Relaxed structures from a DFT study of CHCCHCHC adsorbed on Co(0001)

They can include metastable forms and reference structures, such as a clean host or a free molecule. Learned potentials proposed many of the starting structures, and made any amorphous part.

A slab (C5Co64H3, net moment 100.9 μB), relaxed in rev-vdW-DF2 with the first 32 atoms held:
72
Lattice="9.913 0 0 -4.9565 8.5849 0 0 0 22.5" pbc="T T F"
Co 0 1.431 6
Co 2.478 1.431 6
Co 4.957 1.431 6
Co 7.435 1.431 6
Co -1.239 3.577 6
Co 1.239 3.577 6
Co 3.717 3.577 6
Co 6.196 3.577 6
Co -2.478 5.723 6
Co 0 5.723 6
Co 2.478 5.723 6
Co 4.957 5.723 6
Co -3.717 7.87 6
Co -1.239 7.87 6
Co 1.239 7.87 6
Co 3.717 7.87 6
Co 1.239 0.715 8.001
Co 3.717 0.715 8.001
Co 6.196 0.715 8.001
Co 8.674 0.715 8.001
Co 0 2.862 8.001
Co 2.478 2.862 8.001
Co 4.957 2.862 8.001
Co 7.435 2.862 8.001
Co -1.239 5.008 8.001
Co 1.239 5.008 8.001
Co 3.717 5.008 8.001
Co 6.196 5.008 8.001
Co -2.478 7.154 8.001
Co 0 7.154 8.001
Co 2.478 7.154 8.001
Co 4.957 7.154 8.001
Co 0.005 1.428 10.028
Co 2.482 1.433 10.035
Co 4.969 1.419 10.041
Co 7.422 1.422 10.04
Co -1.236 3.577 10.024
Co 1.242 3.579 10.025
Co 3.724 3.569 10.032
Co 6.195 3.578 10.033
Co -2.478 5.726 10.025
Co 0.008 5.729 10.049
Co 2.487 5.71 10.039
Co 4.955 5.727 10.031
Co -3.718 7.87 10.038
Co -1.237 7.871 10.022
Co 1.249 7.868 10.045
Co 3.727 7.864 10.021
Co 1.261 0.731 11.972
Co 3.705 0.729 11.962
Co 8.681 0.801 11.989
Co 0.007 2.886 11.955
Co 2.475 2.881 11.967
Co 4.967 2.854 11.971
Co 7.432 2.888 11.963
Co -1.259 5.002 11.967
Co 1.232 5.024 12.029
Co 3.757 4.964 11.972
Co 6.198 5.015 11.966
Co -2.48 7.153 11.963
Co -0.082 7.153 12.04
Co 6.2 0.743 12.072
Co 2.553 7.087 12.071
Co 5.03 7.146 12.053
C 3.843 7.938 13.193
C 1.187 6.422 13.426
C 1.247 7.829 13.357
C 6.783 0.348 14.088
C 8.233 0.33 14.06
H 1.226 5.905 14.395
H 8.817 0.91 14.78
H 6.227 0.952 14.81

A slab (C5Co64H3, net moment 101.6 μB), relaxed in rev-vdW-DF2 with the first 32 atoms held:
72
Lattice="9.913 0 0 -4.9565 8.5849 0 0 0 22.5" pbc="T T F"
Co 0 1.431 6
Co 2.478 1.431 6
Co 4.957 1.431 6
Co 7.435 1.431 6
Co -1.239 3.577 6
Co 1.239 3.577 6
Co 3.717 3.577 6
Co 6.196 3.577 6
Co -2.478 5.723 6
Co 0 5.723 6
Co 2.478 5.723 6
Co 4.957 5.723 6
Co -3.717 7.87 6
Co -1.239 7.87 6
Co 1.239 7.87 6
Co 3.717 7.87 6
Co 1.239 0.715 8.001
Co 3.717 0.715 8.001
Co 6.196 0.715 8.001
Co 8.674 0.715 8.001
Co 0 2.862 8.001
Co 2.478 2.862 8.001
Co 4.957 2.862 8.001
Co 7.435 2.862 8.001
Co -1.239 5.008 8.001
Co 1.239 5.008 8.001
Co 3.717 5.008 8.001
Co 6.196 5.008 8.001
Co -2.478 7.154 8.001
Co 0 7.154 8.001
Co 2.478 7.154 8.001
Co 4.957 7.154 8.001
Co -0.003 1.434 10.035
Co 2.483 1.427 10.039
Co 4.955 1.419 10.042
Co 7.433 1.426 10.038
Co -1.235 3.566 10.034
Co 1.247 3.577 10.033
Co 3.727 3.583 10.049
Co 6.192 3.569 10.034
Co -2.471 5.7 10.014
Co 0.003 5.723 10.038
Co 2.49 5.721 10.048
Co -3.729 7.882 10.016
Co -1.234 7.868 10.018
Co 1.233 7.868 10.043
Co 3.713 7.863 10.034
Co 4.967 5.725 10.055
Co -2.551 7.105 11.937
Co 3.698 0.714 12.049
Co 6.203 0.716 11.985
Co 8.669 0.714 11.972
Co 1.22 0.752 11.96
Co 4.951 2.824 11.972
Co 0.013 2.866 11.974
Co 2.493 2.865 11.97
Co 7.435 2.854 11.973
Co 6.242 4.947 12.045
Co -1.216 4.969 11.959
Co 1.25 5.015 11.97
Co 3.739 5.018 12.041
Co 2.447 7.163 11.974
Co 4.934 7.225 12.048
Co -0.011 7.135 12.051
C -1.346 7.808 13.204
C 5.022 5.757 13.421
C -3.677 6.472 13.499
H 4.484 5.446 14.333
C -1.78 7.566 14.551
C -2.965 6.889 14.696
H -1.191 7.906 15.408
H -3.378 6.654 15.683

A slab (C5Co64H3, net moment 101.7 μB), relaxed in rev-vdW-DF2 with the first 32 atoms held:
72
Lattice="9.913 0 0 -4.9565 8.5849 0 0 0 22.5" pbc="T T F"
Co 0 1.431 6
Co 2.478 1.431 6
Co 4.957 1.431 6
Co 7.435 1.431 6
Co -1.239 3.577 6
Co 1.239 3.577 6
Co 3.717 3.577 6
Co 6.196 3.577 6
Co -2.478 5.723 6
Co 0 5.723 6
Co 2.478 5.723 6
Co 4.957 5.723 6
Co -3.717 7.87 6
Co -1.239 7.87 6
Co 1.239 7.87 6
Co 3.717 7.87 6
Co 1.239 0.715 8.001
Co 3.717 0.715 8.001
Co 6.196 0.715 8.001
Co 8.674 0.715 8.001
Co 0 2.862 8.001
Co 2.478 2.862 8.001
Co 4.957 2.862 8.001
Co 7.435 2.862 8.001
Co -1.239 5.008 8.001
Co 1.239 5.008 8.001
Co 3.717 5.008 8.001
Co 6.196 5.008 8.001
Co -2.478 7.154 8.001
Co 0 7.154 8.001
Co 2.478 7.154 8.001
Co 4.957 7.154 8.001
Co 0.004 1.406 10
Co 2.483 1.431 10.023
Co 4.962 1.432 10.034
Co 7.439 1.431 10.025
Co -1.242 3.581 10.03
Co 1.249 3.579 10.03
Co 3.728 3.584 10.033
Co 6.194 3.583 10.032
Co -2.47 5.721 10.026
Co 2.481 5.721 10.025
Co 4.962 5.737 10.048
Co -1.232 7.87 10.029
Co 1.242 7.869 10.029
Co 0.003 5.713 10.056
Co -3.712 7.868 10.064
Co 3.721 7.869 10.062
Co 1.31 0.728 12.046
Co 3.725 0.711 11.966
Co 6.196 0.711 11.967
Co 8.613 0.724 12.047
Co 0 2.825 11.959
Co 2.522 2.873 11.956
Co 4.96 2.867 11.973
Co 7.4 2.872 11.957
Co 3.715 5.027 11.972
Co 6.207 5.027 11.973
Co -2.444 7.132 11.974
Co 2.452 7.133 11.972
Co 0.003 7.156 11.977
Co -1.218 4.986 12.076
Co 1.23 4.989 12.068
Co 4.96 7.199 12.059
C 0.016 4.191 13.268
C 0.005 0.084 13.44
C 0.022 1.495 13.502
H 4.962 8.066 14.363
C 0.03 3.669 14.601
C 0.034 2.301 14.714
H 0.036 4.328 15.474
H 0.039 1.803 15.69

A slab (C5Co64H3, net moment 101.2 μB), relaxed in rev-vdW-DF2 with the first 32 atoms held:
72
Lattice="9.913 0 0 -4.9565 8.5849 0 0 0 22.5" pbc="T T F"
Co 0 1.431 6
Co 2.478 1.431 6
Co 4.957 1.431 6
Co 7.435 1.431 6
Co -1.239 3.577 6
Co 1.239 3.577 6
Co 3.717 3.577 6
Co 6.196 3.577 6
Co -2.478 5.723 6
Co 0 5.723 6
Co 2.478 5.723 6
Co 4.957 5.723 6
Co -3.717 7.87 6
Co -1.239 7.87 6
Co 1.239 7.87 6
Co 3.717 7.87 6
Co 1.239 0.715 8.001
Co 3.717 0.715 8.001
Co 6.196 0.715 8.001
Co 8.674 0.715 8.001
Co 0 2.862 8.001
Co 2.478 2.862 8.001
Co 4.957 2.862 8.001
Co 7.435 2.862 8.001
Co -1.239 5.008 8.001
Co 1.239 5.008 8.001
Co 3.717 5.008 8.001
Co 6.196 5.008 8.001
Co -2.478 7.154 8.001
Co 0 7.154 8.001
Co 2.478 7.154 8.001
Co 4.957 7.154 8.001
Co 0.015 1.438 10.035
Co 2.492 1.41 10.036
Co 7.445 1.433 10.026
Co -1.228 3.581 10.036
Co 1.243 3.583 10.027
Co 6.206 3.579 10.008
Co -2.472 5.726 10.035
Co 0.005 5.725 10.028
Co 4.949 5.707 10.036
Co -3.716 7.858 10.027
Co -1.229 7.866 10.017
Co 1.244 7.867 10.029
Co 3.727 7.871 10.03
Co 4.959 1.431 10.052
Co 3.712 3.576 10.054
Co 2.491 5.714 10.056
Co 1.217 0.665 11.965
Co 6.226 0.708 11.974
Co 8.688 0.728 11.96
Co -0.009 2.873 12.023
Co 5.027 2.891 12.005
Co 7.455 2.863 11.953
Co -1.25 5.023 11.966
Co 6.218 5.021 11.956
Co 1.21 5.096 12.038
Co 4.946 7.142 11.967
Co -2.469 7.166 11.968
Co 0.006 7.167 11.964
Co 2.488 7.185 11.967
Co 3.746 0.682 12.063
Co 2.46 2.737 12.095
Co 3.739 5.023 12.085
C 3.836 2.074 13.245
C 1.185 3.621 13.406
C 2.435 4.266 13.367
C 4.393 3.068 14.091
C 3.675 4.329 14.103
H 0.729 3.333 14.366
H 5.196 2.871 14.809
H 3.909 5.119 14.821
